Relaxed structures from a DFT study of these cases:
- bis(ethylcyclopentadienyl)ruthenium adsorbed on a full inhibitor layer of butylphosphonic acid (bound by BuPO3H2 + OH* → PC4H10O3* + H2O; 5.6 per nm²) on Cu2O(100) with 5.6 bridging OH per nm² (a model of copper's native oxide)
- the reaction [C4H9O3P]H* + Ru(EtCp)2 → [C4H9O3P]Ru(EtCp)* + EtCpH (Ru(EtCp)2 = bis(ethylcyclopentadienyl)ruthenium) at a full inhibitor layer of butylphosphonic acid (bound by BuPO3H2 + OH* → PC4H10O3* + H2O; 5.6 per nm²) on Cu2O(100) with 5.6 bridging OH per nm² (a model of copper's native oxide)
- bis(ethylcyclopentadienyl)ruthenium adsorbed on a full inhibitor layer of butylphosphonic acid (bound by BuPO3H2 + OH* → PC4H10O3* + H2O; 5.6 per nm²), less one molecule per cell, on Cu2O(100) with 5.6 bridging OH per nm² (a model of copper's native oxide)
- the reaction Ru(EtCp)2 → C14H17Ru* + H* (by C-H scission; Ru(EtCp)2 = bis(ethylcyclopentadienyl)ruthenium) at a full inhibitor layer of butylphosphonic acid (bound by BuPO3H2 + OH* → PC4H10O3* + H2O; 5.6 per nm²), less one molecule per cell, on Cu2O(100) with 5.6 bridging OH per nm² (a model of copper's native oxide)
- the reaction [C4H9O3P]H* + Ru(EtCp)2 → [C4H9O3P]Ru(EtCp)* + EtCpH (Ru(EtCp)2 = bis(ethylcyclopentadienyl)ruthenium) at a full inhibitor layer of butylphosphonic acid (bound by BuPO3H2 + OH* → PC4H10O3* + H2O; 5.6 per nm²), less one molecule per cell, on Cu2O(100) with 5.6 bridging OH per nm² (a model of copper's native oxide)

They can include metastable forms and reference structures, such as a clean host or a free molecule. Learned potentials proposed many of the starting structures, and made any amorphous part.

A slab (C42Cu64H97O54P7Ru), relaxed in r2SCAN+rVV10 with the first 56 atoms held:
265
Lattice="11.9648 0 0 0 11.9648 0 0 0 35" pbc="T T F"
H 2.984 0.804 6.008
H 8.967 0.816 6.012
H 5.975 3.802 6.002
H 11.955 3.81 6.005
H 2.991 6.791 6.003
H 8.97 6.787 6
H 5.982 9.79 6.003
H 11.963 9.783 6.015
O 5.976 2.989 6.521
O 11.957 2.994 6.521
O 2.989 5.976 6.522
O 8.971 5.975 6.521
O 5.98 8.975 6.521
O 11.962 8.967 6.53
O 2.984 11.954 6.526
O 8.966 11.963 6.525
Cu 1.565 0.014 7.71
Cu 4.402 0.014 7.711
Cu 7.549 0.019 7.712
Cu 10.384 0.017 7.71
Cu 1.411 3.013 7.706
Cu 4.558 3.011 7.706
Cu 7.394 3.013 7.707
Cu 10.54 3.014 7.707
Cu 1.57 6.001 7.707
Cu 4.406 5.999 7.708
Cu 7.552 5.999 7.706
Cu 10.388 6.001 7.708
Cu 1.416 8.988 7.714
Cu 4.563 8.997 7.707
Cu 7.397 8.995 7.708
Cu 10.542 8.988 7.713
O 5.975 0.001 8.656
O 2.984 2.989 8.651
O 8.967 2.991 8.653
O 5.98 5.982 8.652
O 11.962 5.983 8.652
O 2.992 8.972 8.655
O 8.968 8.971 8.656
O 11.957 11.963 8.655
Cu 2.983 1.487 9.713
Cu 5.978 1.505 9.71
Cu 8.969 1.488 9.714
Cu 11.959 1.503 9.708
Cu 2.985 4.491 9.708
Cu 5.98 4.481 9.716
Cu 8.97 4.493 9.71
Cu 11.96 4.482 9.714
Cu 2.989 7.469 9.715
Cu 5.978 7.486 9.708
Cu 8.969 7.469 9.718
Cu 11.961 7.485 9.71
Cu 2.986 10.476 9.71
Cu 5.977 10.463 9.717
Cu 8.969 10.476 9.71
Cu 11.958 10.46 9.715
O 6.018 2.989 10.788
O 11.954 2.99 10.775
O 2.986 5.978 10.782
O 8.966 5.975 10.78
O 0.043 8.974 10.808
O 5.934 8.972 10.799
O 2.978 11.963 10.792
O 8.933 11.959 10.795
Cu 1.503 3.031 11.814
Cu 7.491 2.938 11.886
Cu 10.469 2.934 11.851
Cu 4.545 3.018 11.876
Cu 4.458 5.95 11.867
Cu 7.511 5.963 11.887
Cu 10.428 6.046 11.882
Cu 1.503 6.065 11.855
Cu 7.437 8.932 11.865
Cu 4.457 8.963 11.904
Cu 10.502 8.954 11.878
Cu 1.489 11.908 11.869
Cu 7.482 11.93 11.932
Cu 10.405 11.888 11.904
Cu 4.435 11.956 11.908
Cu 1.492 8.988 11.969
O 8.993 2.861 12.926
O 3.012 3.077 12.864
O 5.978 5.94 12.879
O 11.957 6.202 12.863
O 8.963 8.878 12.879
O 11.945 11.819 12.898
O 3.008 8.952 13.036
O 5.944 11.948 12.954
Cu 2.84 1.458 13.718
Cu 0.079 4.564 13.726
Cu 8.996 4.556 13.712
Cu 5.81 7.555 13.741
Cu 0.003 1.47 13.793
Cu 5.992 1.63 13.782
Cu 2.775 4.684 13.759
Cu 5.856 10.35 13.848
Cu 8.943 10.503 13.795
Cu 9.065 1.268 13.916
Cu 6.167 4.409 13.888
Cu 8.984 7.313 13.92
Cu 0.066 7.731 13.916
Cu 2.997 7.367 14.003
Cu 2.921 10.552 13.982
Cu 0.1 10.383 14.073
O 0.198 3.029 14.758
O 2.78 0.139 15.062
O 6.176 2.98 15.11
O 5.777 8.912 15.059
O 9.08 5.828 15.154
O 2.88 5.914 15.224
O 9.019 11.802 15.199
O 0.19 8.982 15.354
H 11.578 3.122 15.524
O 11.572 5.952 15.679
O 8.245 8.732 15.663
O 8.594 2.628 15.82
O 5.327 5.615 15.834
O 11.497 11.788 15.807
P 10.197 5.667 16.234
P 6.836 8.752 16.208
O 2.61 9.188 16.154
P 7.157 2.659 16.274
P 3.903 5.483 16.323
P 10.103 11.598 16.319
H 1.605 2.323 16.449
H 9.46 3.548 16.359
H 0.487 6.729 16.441
H 9.217 9.568 16.364
P 3.114 0.585 16.522
H 3.977 3.187 16.484
H 6.051 6.674 16.46
P 1.188 8.83 16.541
O 4.301 1.516 16.593
H 5.7 1.208 16.789
O 6.733 1.262 16.825
O 3.515 4.027 16.751
O 10.174 4.202 16.77
O 9.842 10.168 16.906
H 3.096 10.379 16.855
H 6.974 10.989 16.921
H 0.819 0.891 17.046
O 1.048 7.367 17.037
O 6.507 7.448 16.984
C 1.722 1.493 17.157
H 7.244 4.82 17.255
H 10.076 7.755 17.307
O 3.399 11.251 17.335
C 6.548 10.08 17.354
H 5.464 10.227 17.387
H 10.1 1.702 17.497
H 3.722 7.489 17.505
C 6.947 3.831 17.613
C 9.808 6.74 17.615
C 9.776 0.69 17.743
H 8.721 6.735 17.745
H 5.878 3.881 17.835
C 3.628 6.441 17.806
H 0.867 10.833 17.788
H 8.692 0.719 17.875
C 0.724 9.773 17.993
H 1.136 3.984 18.093
H 2.585 6.301 18.085
H 11.625 9.616 18.165
C 1.908 2.046 18.57
H 11.879 2.866 18.648
H 8.793 3.363 18.645
H 2.932 2.403 18.715
H 5.585 6.135 18.7
C 0.943 3.197 18.831
H 11.601 6.34 18.759
C 7.08 9.842 18.767
H 8.174 9.804 18.758
H 11.535 0.258 18.935
C 7.726 3.437 18.87
C 10.519 6.377 18.92
C 10.446 0.227 19.04
C 4.537 6.138 18.998
H 2.618 9.389 18.97
H 6.733 8.87 19.133
H 7.405 2.443 19.199
H 10.216 5.375 19.241
C 1.551 9.328 19.203
H 10.183 11.148 19.245
H 1.753 1.253 19.312
H 6.946 11.909 19.339
H 4.306 5.143 19.398
H 1.339 8.275 19.415
H 4.513 8.183 19.631
H 7.842 5.431 19.662
H 10.486 8.392 19.664
C 6.604 10.936 19.714
H 5.507 10.976 19.688
H 10.275 2.139 20.008
C 7.511 4.441 19.996
C 10.21 7.391 20.018
C 4.337 7.198 20.08
C 10.038 1.093 20.228
C 1.08 3.75 20.239
H 6.439 4.532 20.184
H 9.127 7.424 20.189
H 1.481 11.216 20.218
H 8.95 1.048 20.35
H 2.105 4.081 20.428
H 0.415 4.6 20.409
H 3.287 7.197 20.394
C 1.273 10.164 20.445
H 5.655 1.787 20.678
H 0.206 10.111 20.69
H 0.85 2.987 20.988
H 6.293 7.059 21.014
H 9.305 3.986 21.139
C 7.083 10.722 21.14
H 0.053 7.069 21.173
H 8.177 10.73 21.193
C 8.224 4.06 21.285
C 5.236 7.033 21.295
C 10.934 7.089 21.323
H 3.611 0.198 21.424
H 11.804 0.743 21.44
C 4.896 2.032 21.406
H 3.173 9.773 21.419
C 10.716 0.686 21.529
H 6.744 9.755 21.523
C 2.103 9.726 21.644
H 7.871 3.092 21.655
H 10.64 6.115 21.721
C 3.811 1.19 21.8
H 5.049 6.083 21.801
H 6.7 11.5 21.801
H 10.463 11.623 21.804
H 1.875 8.694 21.927
H 5.063 7.83 22.022
C 4.788 3.253 22.143
H 5.471 4.086 22.083
H 8.043 4.8 22.07
H 10.717 7.84 22.085
H 2.616 5.683 22.347
H 10.413 1.337 22.353
H 1.917 10.359 22.515
C 3.039 1.895 22.776
H 1.267 4.685 22.88
C 3.64 3.177 22.999
C 2.159 5.213 23.221
H 2.153 1.524 23.273
H 7.786 0.554 23.489
Ru 5.053 1.62 23.545
C 3.139 4.258 23.906
H 1.846 6.004 23.906
H 8.324 3.078 24.03
H 5.769 10.805 24.058
C 6.956 0.741 24.155
H 6.379 4.654 24.202
H 3.993 4.824 24.288
C 5.895 11.799 24.461
H 2.657 3.799 24.774
C 6.753 1.954 24.889
C 7.703 3.109 24.929
C 7.042 4.476 25.051
H 7.79 5.27 25.078
C 5.024 0.482 25.389
C 5.55 1.787 25.651
H 4.123 0.065 25.813
H 8.387 2.963 25.775
H 6.445 4.552 25.961
H 5.111 2.522 26.308
